Relaxed point defects in TaSbO5 (P21/c)

Each is one defect in a periodic cell, named by the atoms that it adds and removes. Nearby atoms may have rearranged, and its site needn't be the most stable one. Unless it was free, the lattice is the bulk crystal's, which may come from another functional.

O in place of one Sb atom (O81Sb15Ta16, charge -3), loosely relaxed in r2SCAN:
112
Lattice="-2.6289 0 10.6419 -1.3144 -9.6693 5.3209 11.4912 0 5.304" pbc="T T T"
O 3.844 -0.849 2.376
O 1.076 -1.525 2.83
Ta 0.441 -4.824 3.887
O 2.198 -4.102 3.974
O -0.566 -3.273 4.628
O 5.863 -0.807 4.65
O 3.289 -1.512 5.035
O 0.409 -5.753 5.479
O 6.863 -3.271 5.544
O 0.436 -0.917 5.493
O 4.292 -3.949 5.939
O 10.734 -1.611 6.002
Sb 6.135 -4.838 6.497
Ta -0.185 -2.459 6.543
O 1.624 -7.925 6.619
Ta -0.136 -7.302 6.565
O 1.597 -3.114 6.621
O 7.958 -0.759 6.626
Ta 9.728 -0.057 6.746
Sb 3.342 -2.301 6.767
Sb 3.455 -7.172 6.902
O 5.234 -6.396 7.17
O -1.201 -8.843 7.29
O -1.208 -4 7.282
O 5.211 -1.524 7.29
O 2.614 -5.602 7.713
O 2.617 -0.762 7.705
O 9.092 -3.338 7.794
O -0.212 -6.343 8.148
O -0.229 -1.52 8.144
O 6.269 -3.972 8.199
O 3.558 -8.1 8.615
O 3.668 -3.172 8.586
O 10.035 -5.703 8.661
O 10.079 -0.865 8.665
Sb 5.534 -2.445 9.112
Ta -0.849 -9.648 9.217
Ta -0.833 -4.808 9.21
O 0.883 -8.927 9.308
O 0.922 -4.086 9.289
O 7.294 -1.664 9.258
Sb 2.692 -9.63 9.383
Ta 9.05 -7.291 9.413
Ta 9.036 -2.404 9.39
Sb 2.681 -4.891 9.47
Sb 2.653 -0.032 9.471
O 7.216 -6.763 9.633
O 6.005 -7.508 9.763
O -1.872 -8.102 9.95
O -1.883 -3.279 9.944
O 4.444 -5.488 10.025
O 4.539 -0.807 9.955
O 1.876 -6.417 10.378
O 1.933 -1.589 10.363
O 8.472 -8.855 10.456
O 8.419 -3.932 10.451
O -0.886 -5.754 10.802
O -0.892 -0.928 10.806
O 5.578 -3.129 10.89
O 5.739 -7.807 11.165
O 3.057 -8.786 11.252
O 9.429 -6.427 11.328
O 2.914 -3.953 11.309
O 9.441 -1.586 11.305
Sb 4.934 -9.556 11.739
Sb 4.852 -4.721 11.744
O 6.707 -0.787 11.824
Ta -1.503 -7.29 11.869
O 0.223 -3.183 11.941
Ta -1.531 -2.467 11.88
O 0.26 -7.996 11.962
O 6.616 -5.484 11.984
Ta 8.396 -4.893 12.045
Ta 8.4 -0.046 12.038
Sb 2.007 -7.184 12.103
Sb 1.965 -2.371 12.115
O -2.522 -8.828 12.613
O 3.838 -6.381 12.635
O -2.55 -4.01 12.61
O 3.796 -1.693 12.628
O 1.249 -5.661 13.04
O 7.794 -8.181 13.123
O 7.8 -3.336 13.118
O 4.934 -8.82 13.498
O -1.56 -6.351 13.465
O 4.905 -4.037 13.523
O 2.346 -8.07 13.917
O 8.774 -5.687 13.972
O 2.284 -3.268 13.969
O 8.761 -0.858 13.969
Sb 4.22 -7.263 14.419
Sb 4.18 -2.485 14.441
Ta -2.168 -9.664 14.53
O -0.421 -8.929 14.597
O 5.985 -6.495 14.589
O 5.956 -1.748 14.619
Ta 7.735 -7.225 14.707
Ta 7.725 -2.408 14.705
Sb 1.317 -4.909 14.793
O 3.224 -5.631 15.226
O -3.212 -8.117 15.273
O 0.624 -6.433 15.74
O 7.133 -8.749 15.77
O 7.108 -3.947 15.779
O 4.319 -8.058 16.125
O 1.696 -8.829 16.551
O 8.106 -6.415 16.637
Sb 3.613 -9.592 17.107
O 5.295 -5.573 17.302
Ta 7.052 -4.887 17.372
O 6.435 -8.187 18.435
O 3.591 -9.051 18.824

O in place of one Sb atom (O81Sb15Ta16, charge -5), loosely relaxed in r2SCAN:
112
Lattice="-2.6289 0 10.6419 -1.3144 -9.6693 5.3209 11.4912 0 5.304" pbc="T T T"
O 3.831 -0.848 2.419
O 1.069 -1.529 2.788
Ta 0.4 -4.841 3.878
O 2.185 -4.107 3.961
O -0.569 -3.268 4.592
O 5.831 -0.874 4.691
O 3.26 -1.525 5.046
O 0.449 -5.779 5.453
O 0.474 -0.933 5.454
O 6.876 -3.302 5.582
O 4.283 -3.947 5.944
O 10.732 -1.612 5.962
Ta -0.142 -7.358 6.516
Sb 6.121 -4.847 6.526
Ta -0.229 -2.457 6.528
O 1.642 -7.967 6.604
O 1.577 -3.107 6.625
O 7.965 -0.832 6.699
Ta 9.709 -0.096 6.711
Sb 3.318 -2.293 6.785
Sb 3.412 -7.165 6.923
O 5.178 -6.388 7.163
O -1.224 -4.031 7.208
O -1.193 -8.87 7.266
O 5.18 -1.532 7.327
O 2.582 -5.607 7.737
O 9.085 -3.343 7.817
O 2.592 -0.773 7.751
O -0.184 -6.376 8.108
O -0.239 -1.527 8.124
O 6.227 -3.97 8.219
O 6.43 -8.868 8.408
O 3.608 -8.141 8.603
O 10.099 -5.724 8.615
O 3.633 -3.174 8.612
O 10.099 -0.833 8.636
O 6.894 -7.572 8.699
Ta -0.876 -4.841 9.095
Sb 5.512 -2.439 9.14
Ta -0.831 -9.649 9.198
O 0.903 -8.924 9.28
O 0.881 -4.094 9.269
O 7.259 -1.634 9.267
Sb 2.713 -9.631 9.44
Ta 8.823 -7.219 9.424
Ta 9.023 -2.33 9.38
Sb 2.645 -4.873 9.489
Sb 2.651 -0.025 9.507
O -1.884 -8.114 9.909
O -1.896 -3.296 9.897
O 7.69 -5.87 9.998
O 4.402 -5.51 10.03
O 4.519 -0.815 10.026
O 1.854 -6.395 10.405
O 1.929 -1.577 10.403
O 8.436 -8.813 10.463
O 8.428 -3.675 10.561
O -0.92 -5.76 10.72
O -0.89 -0.941 10.772
O 5.561 -3.171 10.904
O 5.597 -8.026 10.963
O 2.928 -8.83 11.316
O 9.54 -6.517 11.349
O 2.913 -3.918 11.333
O 9.493 -1.493 11.284
Sb 4.97 -9.495 11.812
Ta -1.522 -7.261 11.83
Ta 8.296 -5.058 11.799
Sb 4.831 -4.776 11.759
Ta -1.546 -2.471 11.837
O 0.233 -7.992 11.948
O 0.224 -3.168 11.938
O 6.67 -0.776 11.895
Sb 1.988 -7.213 12.112
O 6.508 -5.573 12.181
Sb 1.956 -2.348 12.153
O -2.496 -8.823 12.586
O -2.553 -4.009 12.574
O 3.818 -6.422 12.661
O 3.828 -1.525 12.716
O 1.261 -5.666 13.049
O 7.761 -8.199 13.089
O 7.768 -3.441 13.071
O -1.515 -6.33 13.418
O 4.826 -4.008 13.513
O 4.849 -8.912 13.666
O 8.759 -5.727 13.859
O 8.757 -0.889 13.937
O 2.306 -8.062 13.971
O 2.282 -3.252 13.974
Ta -2.197 -9.643 14.511
Sb 4.204 -7.283 14.464
Sb 4.173 -2.48 14.504
O -0.424 -8.939 14.618
O 5.958 -6.509 14.642
Ta 7.734 -2.486 14.604
O 5.955 -1.753 14.605
Ta 7.725 -7.225 14.656
Sb 1.291 -4.912 14.803
O -3.203 -8.134 15.246
O 3.208 -5.631 15.244
O 7.119 -8.761 15.721
O 0.613 -6.442 15.75
O 7.099 -3.95 15.779
O 4.288 -8.014 16.219
O 1.71 -8.829 16.616
O 8.096 -6.411 16.59
Sb 3.621 -9.558 17.178
O 5.284 -5.57 17.33
Ta 7.078 -9.628 17.366
Ta 7.048 -4.885 17.386
O 6.495 -8.155 18.369

O in place of one Sb atom (O81Sb15Ta16, charge -2, atomic moments summing to 0.9 μB), loosely relaxed in r2SCAN:
112
Lattice="-2.6289 0 10.6419 -1.3144 -9.6693 5.3209 11.4912 0 5.304" pbc="T T T"
O 3.832 -0.851 2.374
O 1.068 -1.519 2.827
Ta 0.446 -4.818 3.886
O 2.204 -4.101 3.979
O -0.574 -3.272 4.625
O 5.857 -0.816 4.648
O 3.285 -1.509 5.047
O 0.402 -5.751 5.478
O 0.424 -0.918 5.488
O 6.861 -3.274 5.563
O 4.292 -3.956 5.946
O 10.726 -1.594 5.999
Sb 6.138 -4.845 6.511
Ta -0.191 -2.462 6.539
O 1.617 -7.923 6.628
Ta -0.142 -7.293 6.567
O 1.59 -3.119 6.623
O 7.941 -0.742 6.617
Ta 9.719 -0.048 6.748
Sb 3.332 -2.309 6.774
Sb 3.435 -7.158 6.907
O 5.234 -6.418 7.175
O -1.214 -8.835 7.282
O -1.218 -3.997 7.282
O 5.203 -1.532 7.303
O 2.612 -5.597 7.727
O 2.622 -0.76 7.707
O 9.083 -3.342 7.793
O -0.22 -6.337 8.147
O -0.228 -1.519 8.141
O 6.259 -3.981 8.215
O 3.599 -8.138 8.593
O 3.663 -3.171 8.598
O 10.031 -5.708 8.666
O 10.067 -0.861 8.655
Sb 5.533 -2.45 9.13
Ta -0.857 -9.649 9.214
Ta -0.837 -4.806 9.213
Ta -0.844 0 9.2
O 0.877 -8.92 9.308
O 0.918 -4.084 9.298
O 7.288 -1.66 9.268
Sb 2.675 -9.636 9.379
Ta 9.089 -7.305 9.406
Ta 9.031 -2.409 9.386
O 7.157 -6.707 9.506
Sb 2.678 -4.88 9.484
Sb 2.663 -0.04 9.476
O 5.997 -7.472 9.639
O -1.891 -3.276 9.946
O -1.881 -8.102 9.95
O 4.444 -5.489 10.034
O 4.543 -0.801 9.971
O 8.455 -8.823 10.449
O 1.884 -6.419 10.38
O 8.407 -3.934 10.45
O 1.94 -1.591 10.369
O -0.889 -5.755 10.802
O -0.9 -0.922 10.801
O 5.578 -3.124 10.91
O 5.905 -7.937 10.99
O 3.08 -8.771 11.238
O 9.409 -6.424 11.316
O 2.922 -3.944 11.324
O 9.428 -1.588 11.306
Sb 4.896 -9.6 11.74
Sb 4.856 -4.719 11.752
Ta -1.503 -7.291 11.869
O 0.223 -3.175 11.945
Ta -1.532 -2.462 11.876
O 6.663 -0.761 11.872
O 0.265 -7.991 11.969
O 6.61 -5.513 11.968
Ta 8.389 -4.889 12.048
Ta 8.393 -0.054 12.031
Sb 2.009 -7.175 12.11
Sb 1.967 -2.365 12.121
O -2.532 -8.831 12.609
O 3.865 -6.407 12.621
O -2.556 -4.006 12.611
O 3.813 -1.635 12.649
O 1.268 -5.649 13.046
O 7.785 -8.174 13.121
O 7.781 -3.336 13.115
O 4.968 -8.79 13.458
O -1.565 -6.349 13.464
O 4.903 -4.04 13.53
O 2.359 -8.076 13.921
O 8.768 -5.686 13.973
O 2.296 -3.253 13.97
O 8.757 -0.855 13.966
Sb 4.22 -7.269 14.43
Sb 4.185 -2.496 14.459
O -0.41 -8.933 14.611
O 5.979 -6.499 14.608
O 5.952 -1.746 14.63
Ta 7.735 -7.224 14.712
Ta 7.726 -2.406 14.704
Sb 1.321 -4.908 14.802
O 3.227 -5.634 15.233
O -3.212 -8.106 15.26
O 0.626 -6.44 15.74
O 7.121 -8.756 15.77
O 7.102 -3.944 15.778
O 4.316 -8.071 16.143
O 1.708 -8.837 16.582
O 8.106 -6.417 16.638
Sb 3.582 -9.579 17.136
O 5.295 -5.58 17.312
Ta 7.053 -4.885 17.366
O 6.448 -8.178 18.43
O 3.737 -9.1 18.923

O in place of one Sb atom (O81Sb15Ta16, charge -4, atomic moments summing to 0.9 μB), loosely relaxed in r2SCAN:
112
Lattice="-2.6289 0 10.6419 -1.3144 -9.6693 5.3209 11.4912 0 5.304" pbc="T T T"
O 3.838 -0.84 2.392
O 1.067 -1.521 2.808
Ta 0.413 -4.834 3.904
O 2.195 -4.098 3.969
O -0.577 -3.263 4.616
O 5.858 -0.84 4.656
O 3.278 -1.524 5.025
O 0.47 -5.778 5.476
O 0.457 -0.922 5.474
O 6.873 -3.296 5.573
O 4.287 -3.954 5.932
O 10.724 -1.613 5.983
Sb 6.13 -4.848 6.509
Ta -0.234 -2.452 6.545
O 1.661 -7.971 6.617
Ta -0.118 -7.351 6.555
O 1.573 -3.097 6.622
O 7.954 -0.803 6.677
Ta 9.712 -0.097 6.739
Sb 3.322 -2.293 6.765
Sb 3.423 -7.153 6.917
O 5.197 -6.395 7.161
O -1.226 -4.024 7.229
O -1.195 -8.858 7.284
O 5.185 -1.531 7.297
O 2.585 -5.604 7.728
O 2.585 -0.762 7.711
O 9.082 -3.335 7.831
O -0.176 -6.372 8.138
O -0.25 -1.516 8.14
O 6.242 -3.985 8.209
O 3.655 -8.162 8.577
O 10.112 -5.712 8.649
O 3.637 -3.174 8.589
O 6.823 -7.763 8.686
O 10.093 -0.831 8.657
Ta -0.876 -4.83 9.117
Sb 5.518 -2.45 9.1
Ta -0.837 -9.642 9.218
O 0.904 -8.914 9.282
O 0.882 -4.086 9.272
O 7.257 -1.633 9.274
Sb 2.707 -9.629 9.413
Ta 9.021 -2.334 9.402
Ta 8.912 -7.217 9.491
Sb 2.645 -4.866 9.478
Sb 2.624 -0.027 9.465
O -1.897 -8.11 9.929
O -1.9 -3.289 9.914
O 7.687 -5.957 10.01
O 4.406 -5.502 10.016
O 4.507 -0.821 9.963
O 1.862 -6.399 10.387
O 1.929 -1.58 10.378
O 8.451 -8.808 10.49
O 8.414 -3.71 10.556
O -0.925 -5.755 10.738
O -0.902 -0.93 10.789
O 5.655 -7.971 10.933
O 5.548 -3.154 10.881
O 2.967 -8.814 11.285
O 2.909 -3.917 11.321
O 9.461 -1.49 11.31
O 9.568 -6.492 11.375
Sb 4.829 -4.761 11.742
Sb 4.974 -9.467 11.757
Ta 8.293 -5.056 11.828
O 0.236 -7.985 11.948
Ta -1.525 -7.255 11.85
O 0.215 -3.168 11.937
Ta -1.555 -2.467 11.861
O 6.628 -0.752 11.91
Sb 1.99 -7.201 12.099
Sb 1.946 -2.352 12.13
O 6.502 -5.563 12.178
O -2.534 -8.807 12.605
O 3.824 -6.424 12.644
O -2.555 -4.003 12.597
O 3.835 -1.53 12.677
O 1.268 -5.653 13.038
O 7.756 -8.196 13.113
O 7.768 -3.438 13.081
O -1.514 -6.323 13.436
O 4.827 -4.004 13.5
O 4.861 -8.887 13.605
O 8.754 -5.722 13.875
O 2.307 -8.066 13.952
O 2.289 -3.235 13.961
O 8.734 -0.873 13.955
Sb 4.2 -7.284 14.45
Ta -2.213 -9.645 14.526
Sb 4.176 -2.482 14.491
O -0.441 -8.926 14.612
Ta 7.733 -2.493 14.623
O 5.956 -1.765 14.615
Ta 7.724 -7.219 14.676
O 5.948 -6.516 14.656
Sb 1.297 -4.91 14.795
O 3.218 -5.635 15.232
O -3.201 -8.114 15.271
O 0.632 -6.451 15.739
O 7.098 -8.75 15.754
O 7.097 -3.955 15.797
O 4.267 -8.047 16.206
O 1.707 -8.849 16.592
O 8.094 -6.408 16.613
Sb 3.562 -9.618 17.083
O 5.286 -5.58 17.343
Ta 7.053 -9.616 17.391
Ta 7.05 -4.881 17.408
O 6.449 -8.119 18.411
O 3.876 -9.042 19.004

Ta in place of one O atom (O79Sb16Ta17, charge +3), loosely relaxed in r2SCAN:
112
Lattice="-2.6289 0 10.6419 -1.3144 -9.6693 5.3209 11.4912 0 5.304" pbc="T T T"
O 3.856 -0.787 2.378
O 1.079 -1.507 2.892
Ta 0.533 -4.788 3.894
O 2.253 -4.067 4.006
Sb 3.998 -0.033 4.137
O 5.834 -0.838 4.535
O -0.563 -3.285 4.668
O 3.264 -1.595 5.037
O 0.325 -5.807 5.449
O 6.9 -3.223 5.579
O 0.417 -0.923 5.575
O 4.329 -3.997 5.959
O 10.722 -1.638 6.013
Sb 6.173 -4.775 6.507
Ta -0.159 -2.511 6.549
O 1.602 -7.993 6.619
Ta -0.132 -7.337 6.636
O 1.596 -3.152 6.672
Sb 3.329 -7.138 6.815
Sb 3.351 -2.315 6.785
O 8.082 -0.909 6.854
Ta 9.761 -0.177 6.982
O -1.274 -4.018 7.293
O 5.212 -1.585 7.343
O -1.192 -8.839 7.365
O 5.178 -6.408 7.396
O 2.555 -0.768 7.648
O 2.574 -5.595 7.714
O 9.075 -3.347 7.763
O -0.193 -6.345 8.194
O -0.42 -1.536 8.157
O 6.268 -4.066 8.278
O 3.576 -8.083 8.556
O 10.073 -5.595 8.609
O 3.642 -3.198 8.603
O 10.103 -0.903 8.771
Sb 5.53 -2.489 9.127
O 7.481 -7.042 9.187
Ta -0.842 -4.82 9.178
Ta -0.858 -0.014 9.221
Ta -0.801 -9.629 9.313
O 0.917 -8.909 9.32
O 0.847 -3.992 9.267
Sb 5.369 -7.195 9.367
Sb 2.589 -4.787 9.447
Ta 9.009 -2.51 9.396
O 7.282 -1.718 9.406
Sb 2.594 -0.01 9.383
Ta 9.311 -6.97 9.588
O -1.938 -3.27 9.937
O 4.481 -0.838 9.886
O -1.927 -8.109 9.967
O 4.419 -5.41 10.012
O 1.894 -1.553 10.325
O 1.879 -6.334 10.356
O 8.429 -4.072 10.399
O 8.383 -8.901 10.546
O -0.941 -5.714 10.809
O -0.939 -0.922 10.811
O 5.56 -3.115 10.934
O 2.952 -8.724 11.213
O 2.92 -3.905 11.299
O 9.385 -1.647 11.309
O 9.356 -6.447 11.429
Ta -1.514 -7.237 11.847
Sb 4.792 -4.657 11.835
O 0.214 -7.955 11.944
O 6.535 -5.543 11.892
O 0.225 -3.156 11.949
Ta 8.557 -0.051 11.909
Sb 5.047 -9.513 11.952
Ta -1.52 -2.439 11.955
Sb 1.988 -7.18 12.063
Ta 8.294 -4.827 12.106
Sb 1.944 -2.303 12.088
O 6.587 -0.564 12.165
O -2.598 -8.858 12.583
O 3.89 -6.408 12.629
O -2.55 -3.998 12.616
O 3.846 -1.592 12.566
O 1.285 -5.641 13.025
O 7.727 -8.178 13.09
O 7.699 -3.287 13.08
O -1.593 -6.345 13.478
O 4.947 -3.945 13.594
O 4.919 -8.9 13.799
O 2.317 -8.058 13.914
O 2.319 -3.249 13.915
O 8.715 -5.668 13.964
O 8.425 -0.79 14.016
Sb 4.193 -7.285 14.5
Sb 4.121 -2.437 14.485
O -0.48 -8.895 14.574
O 5.953 -6.486 14.637
O 5.951 -1.551 14.647
Ta 7.7 -7.203 14.671
Sb 1.368 -4.882 14.765
Ta 7.796 -2.564 14.801
O -3.252 -8.129 15.316
O 3.224 -5.648 15.312
O 7.043 -8.777 15.714
O 0.637 -6.422 15.694
O 6.932 -3.973 15.71
O 4.187 -8.019 16.278
O 1.635 -8.835 16.54
O 8.049 -6.415 16.622
Sb 3.439 -9.663 16.95
O 5.283 -5.602 17.32
Ta 7.023 -4.891 17.335
O 6.514 -8.222 18.541
O 3.469 -8.945 18.784
Ta 5.234 -9.341 19.435

Ta in place of one O atom (O79Sb16Ta17, charge +5), loosely relaxed in r2SCAN:
112
Lattice="-2.6289 0 10.6419 -1.3144 -9.6693 5.3209 11.4912 0 5.304" pbc="T T T"
O 3.878 -0.812 2.397
O 1.051 -1.468 2.875
Ta 0.519 -4.756 3.891
O 2.251 -4.051 4.035
Sb 3.983 -0.023 4.122
O -0.6 -3.256 4.638
O 5.915 -0.774 4.674
O 3.341 -1.587 5.08
O 0.379 -5.771 5.454
O 0.399 -0.907 5.524
O 6.855 -3.222 5.646
O 10.65 -1.561 5.948
O 4.301 -4.028 6.008
Ta -0.142 -7.318 6.527
Sb 6.168 -4.828 6.549
Ta -0.219 -2.47 6.54
O 1.586 -8.01 6.625
O 7.929 -0.627 6.562
Sb 6.095 -0.118 6.599
O 1.525 -3.169 6.668
Sb 3.272 -2.392 6.802
Sb 3.331 -7.185 6.856
Ta 9.744 -0.064 6.945
O -1.259 -8.836 7.292
O -1.265 -4 7.293
O 5.205 -6.466 7.439
O 5.165 -1.662 7.361
O 2.597 -5.633 7.744
O 9.039 -3.307 7.719
O 2.593 -0.789 7.665
O -0.433 -1.48 8.129
O -0.207 -6.388 8.153
O 6.254 -4.071 8.295
O 3.632 -8.136 8.587
O 10.091 -5.597 8.614
O 3.639 -3.232 8.634
O 10.008 -0.855 8.675
Ta -0.788 -4.872 9.138
Sb 5.515 -2.544 9.193
Ta -0.816 -9.598 9.285
O 7.367 -6.434 9.264
O 0.898 -4.052 9.301
O 7.242 -1.69 9.307
O 0.918 -8.895 9.368
Sb 5.509 -7.204 9.406
Ta 8.979 -2.495 9.368
Sb 2.602 -0.052 9.416
Ta 9.128 -6.941 9.503
Sb 2.631 -4.854 9.482
O 4.515 -0.849 9.896
O -1.936 -8.099 9.961
O 4.484 -5.476 10.035
O -1.874 -3.295 9.96
O 8.223 -8.709 10.44
O 1.956 -6.436 10.382
O 8.389 -3.994 10.413
O 1.924 -1.593 10.361
O -0.9 -5.733 10.794
O -0.952 -0.914 10.79
O 5.559 -3.125 11
O 3.139 -8.77 11.251
O 2.947 -3.955 11.33
O 9.365 -1.583 11.265
O 9.378 -6.411 11.364
Ta -1.494 -7.211 11.852
O 6.552 -5.574 11.933
Sb 4.821 -4.698 11.864
Ta -1.506 -2.413 11.945
O 0.242 -7.974 11.967
O 0.223 -3.147 11.988
Sb 1.981 -7.158 12.138
Ta 8.306 -4.84 12.079
Sb 1.964 -2.344 12.121
O 6.615 -0.628 12.119
O -2.645 -8.803 12.603
O 3.865 -6.395 12.647
O -2.562 -3.956 12.604
O 3.85 -1.579 12.672
O 7.751 -8.107 13.076
O 1.276 -5.621 13.065
O 7.703 -3.296 13.065
O 4.993 -8.781 13.494
O -1.569 -6.306 13.466
O 4.935 -4.022 13.635
O 2.355 -8.095 13.92
O 8.734 -5.64 13.963
O 2.317 -3.242 13.973
O 8.426 -0.84 13.995
Ta -2.17 -9.622 14.548
Sb 4.207 -7.273 14.466
Sb 4.132 -2.523 14.522
O -0.45 -8.9 14.596
O 5.95 -6.485 14.622
Ta 7.717 -7.153 14.677
O 5.952 -1.703 14.668
Sb 1.341 -4.905 14.824
Ta 7.875 -2.691 14.814
O -3.286 -8.113 15.292
O 3.213 -5.666 15.343
O 7.016 -8.756 15.664
O 0.648 -6.468 15.73
O 6.947 -4.038 15.701
O 4.267 -8.09 16.188
O 1.676 -8.859 16.565
O 8.068 -6.408 16.625
Sb 3.481 -9.662 16.975
Ta 7.233 -9.659 17.191
O 5.297 -5.614 17.311
Ta 7.032 -4.891 17.371
O 6.36 -8.209 18.586
O 3.633 -8.919 18.807
Ta 5.316 -9.625 19.473

Ta in place of one O atom (O79Sb16Ta17, charge +7), loosely relaxed in r2SCAN:
112
Lattice="-2.6289 0 10.6419 -1.3144 -9.6693 5.3209 11.4912 0 5.304" pbc="T T T"
O 3.873 -0.743 2.376
O 1.133 -1.34 2.602
Ta 0.515 -4.911 3.803
O 2.195 -4.076 3.879
Ta 0.305 -0.041 4.068
Sb 4.018 -0.006 4.26
O -0.541 -3.325 4.541
O 5.837 -0.789 4.669
O 3.236 -1.578 5.025
O 0.525 -5.726 5.488
O 6.892 -3.174 5.556
O 0.489 -0.976 5.573
O 4.294 -3.975 5.92
O 10.772 -1.571 5.967
Ta -0.175 -2.727 6.361
Sb 6.161 -4.726 6.457
O 1.607 -3.221 6.527
O 1.48 -7.836 6.562
O 7.982 -0.698 6.578
Sb 3.363 -7.085 6.721
Ta -0.393 -6.718 6.78
Sb 3.319 -2.344 6.784
Ta 0.894 -9.6 7.006
O -0.87 -8.654 7.139
O -1.064 -4.306 7.219
O 5.149 -6.379 7.313
O 5.182 -1.554 7.323
O 2.529 -5.623 7.655
O 2.561 -0.814 7.685
O 9.096 -3.363 7.772
O -0.109 -1.854 8.114
O 6.237 -4.005 8.212
O -0.051 -6.388 8.518
O 3.59 -8.071 8.579
O 10.057 -5.748 8.628
O 3.641 -3.239 8.6
O 10.173 -0.843 8.605
Ta -0.705 -0.312 8.791
O 0.905 -9.031 9.064
Sb 5.433 -7.312 9.137
Sb 5.512 -2.469 9.14
O 7.153 -6.441 9.246
Ta 8.844 -7.154 9.277
Ta -0.817 -4.765 9.306
O 7.274 -1.673 9.28
Sb 2.654 -4.899 9.419
O 0.925 -4.049 9.356
Ta 8.979 -2.445 9.382
Sb 2.667 -0.018 9.414
O -1.858 -3.186 9.91
O -1.84 -8.109 9.975
O 4.507 -5.649 9.962
O 4.486 -0.815 9.987
O 1.971 -6.463 10.335
O 8.703 -8.722 10.412
O 1.851 -1.501 10.404
O 8.434 -3.945 10.453
O -0.895 -0.795 10.737
O 5.596 -8.051 10.886
O -0.91 -5.626 10.942
O 5.573 -3.213 10.893
O 9.391 -6.412 11.243
O 2.991 -4.009 11.247
O 3.005 -8.799 11.326
O 9.479 -1.624 11.284
Sb 4.891 -9.585 11.843
Ta -1.476 -7.247 11.844
Sb 4.856 -4.771 11.795
Ta -1.652 -2.66 11.781
O 0.265 -7.976 11.874
O 0.192 -3.035 11.936
O 6.586 -0.738 11.933
Ta 8.376 -9.66 12.008
O 6.59 -5.596 11.97
Sb 2.038 -2.43 12.041
Ta 8.339 -0.073 11.993
Sb 1.992 -7.134 12.113
Ta 8.284 -4.828 12.1
O -2.483 -8.898 12.586
O 3.861 -6.397 12.641
O -2.55 -4.075 12.611
O 3.796 -1.536 12.641
O 1.265 -5.57 12.974
O 7.944 -8.163 13.094
O 7.837 -3.288 13.1
O -1.547 -6.485 13.537
O 4.91 -3.994 13.534
O 4.964 -8.835 13.581
O 2.329 -8.049 13.918
O 8.823 -5.702 13.946
O 2.296 -3.177 13.903
O 8.819 -0.854 13.944
Sb 4.19 -2.45 14.443
Sb 4.201 -7.277 14.463
O -0.457 -8.992 14.563
O 5.969 -6.492 14.597
O 5.931 -1.619 14.58
Ta 7.691 -7.202 14.724
Sb 1.332 -4.846 14.735
Ta 7.646 -2.336 14.714
O 3.187 -5.624 15.283
O 0.586 -6.412 15.605
O 7.14 -8.78 15.734
O 7.136 -3.895 15.761
O 4.237 -8.019 16.213
O 1.621 -8.789 16.582
O 8.103 -6.424 16.597
Sb 3.531 -9.576 17.113
O 5.252 -5.598 17.244
Ta 6.983 -4.903 17.331
O 6.486 -8.197 18.416
O 3.592 -8.831 18.867

Sb in place of one O atom (O79Sb17Ta16, charge +3), loosely relaxed in r2SCAN:
112
Lattice="-2.6289 0 10.6419 -1.3144 -9.6693 5.3209 11.4912 0 5.304" pbc="T T T"
O 3.898 -0.845 2.372
O 1.101 -1.514 2.826
Ta 0.468 -0.039 3.885
Ta 0.555 -4.833 4.027
O 2.284 -4.115 4.031
Sb 3.948 -0.076 4.122
O -0.56 -3.307 4.643
O 5.827 -0.813 4.641
O 3.254 -1.628 5.046
O 0.401 -0.934 5.502
O 0.457 -5.789 5.57
O 6.926 -3.101 5.587
O 4.382 -4.014 5.955
O 10.737 -1.607 5.998
Ta -0.167 -7.343 6.622
Sb 6.293 -4.685 6.567
Ta -0.139 -2.476 6.568
O 7.921 -0.745 6.649
O 1.58 -8.038 6.671
O 1.59 -3.184 6.652
Ta 9.685 -0.1 6.722
Sb 3.309 -7.193 6.824
Sb 3.355 -2.39 6.787
O -1.269 -8.838 7.312
O -1.229 -3.988 7.317
O 5.191 -1.554 7.344
O 5.104 -6.513 7.387
O 2.57 -5.626 7.698
O 2.598 -0.836 7.695
O 8.962 -3.37 7.761
O -0.263 -1.487 8.145
O -0.25 -6.355 8.184
O 6.237 -3.943 8.351
O 3.625 -8.143 8.638
O 10.041 -5.685 8.614
O 3.665 -3.228 8.63
O 10.055 -0.891 8.639
Sb 5.493 -7.327 9.153
O 7.291 -6.542 9.234
Ta -0.807 -4.785 9.211
Sb 5.542 -2.409 9.202
O 0.877 -8.946 9.303
O 0.918 -4.069 9.311
Sb 2.678 -4.871 9.435
Ta 9.011 -2.405 9.391
O 7.312 -1.606 9.353
Sb 2.654 -0.068 9.431
Ta 9.047 -7.185 9.577
O -1.985 -8.141 9.956
O 4.54 -5.643 9.981
O -1.883 -3.264 9.992
O 4.555 -0.776 9.982
O 1.925 -6.435 10.309
O 8.402 -3.933 10.436
O 1.973 -1.613 10.368
O 8.405 -8.77 10.473
O -0.934 -5.776 10.795
O -0.828 -0.817 10.809
O 5.602 -8.064 10.897
O 5.571 -3.141 10.967
O 2.979 -8.835 11.268
O 9.412 -6.391 11.348
O 3.006 -4.003 11.269
O 9.406 -1.586 11.276
Sb 4.854 -9.621 11.782
Sb 4.886 -4.748 11.788
Ta -1.38 -2.312 11.788
Sb 4.808 -0.005 11.842
O 0.218 -8.018 11.931
Ta -1.508 -7.266 11.891
O 0.275 -3.188 11.925
Sb 1.959 -7.196 12.045
O 6.625 -5.568 11.989
O 6.604 -0.719 11.953
Ta 8.364 -4.801 12.066
Sb 2.01 -2.388 12.113
Ta 8.41 -0.223 12.16
O 3.87 -6.423 12.524
O -2.593 -8.824 12.616
O 3.865 -1.601 12.646
O -2.402 -3.93 12.661
O 1.251 -5.668 12.993
O 7.707 -8.197 13.093
O 7.772 -3.284 13.106
O 4.94 -8.835 13.535
O -1.576 -6.33 13.485
O 4.936 -4.04 13.558
O 2.331 -8.106 13.883
O 2.361 -3.265 13.923
O 8.734 -5.676 13.964
O 8.725 -0.841 14.001
Sb 4.14 -7.269 14.306
Ta -2.129 -9.57 14.477
Sb 4.224 -2.477 14.465
O -0.387 -8.892 14.591
Ta 7.873 -7.245 14.611
O 5.985 -1.669 14.595
O 5.936 -6.578 14.791
Sb 1.403 -4.946 14.767
Ta 7.69 -2.441 14.763
O 3.223 -5.714 15.126
O -3.208 -8.086 15.292
O 0.648 -6.474 15.699
O 7.044 -3.979 15.785
O 6.93 -8.54 16.035
O 4.261 -8.043 16.187
O 1.709 -8.855 16.573
O 8.07 -6.366 16.638
Sb 5.875 -7.024 16.941
Ta 7.441 -4.615 17.497
O 6.384 -8.201 18.496
O 3.649 -8.852 18.855
